Relaxed crystal structures

Mg3PdCu (Cmcm), relaxed in r2SCAN:
{"group": "Cmcm", "cell": {"a": 4.48, "b": 16.773, "c": 4.48}, "sites": [["Mg", "4c", 0, 0.0658, 0.25], ["Mg", "4c", 0, 0.2497, 0.25], ["Mg", "4c", 0, 0.433, 0.25], ["Pd", "4c", 0, 0.8442, 0.25], ["Cu", "4c", 0, 0.6584, 0.25]]}

Mg5AgGa2 (I4/mcm), relaxed in r2SCAN:
{"group": "I4/mcm", "cell": {"a": 10.674, "c": 5.562}, "sites": [["Mg", "4b", 0, 0.5, 0.25], ["Mg", "16k", 0.0778, 0.2206, 0], ["Ag", "4a", 0, 0, 0.25], ["Ga", "8h", 0.1648, 0.6648, 0]]}
